Relaxed crystal structures

Y6Ni2Hg (Immm), relaxed in r2SCAN:
{"group": "Immm", "cell": {"a": 9.368, "b": 9.744, "c": 9.949}, "sites": [["Y", "8l", 0, 0.3012, 0.2342], ["Y", "8m", 0.1929, 0, 0.1728], ["Y", "8n", 0.2879, 0.3188, 0], ["Ni", "4g", 0, 0.1445, 0], ["Ni", "4i", 0, 0, 0.3806], ["Hg", "2b", 0, 0.5, 0.5], ["Hg", "2d", 0.5, 0, 0.5]]}
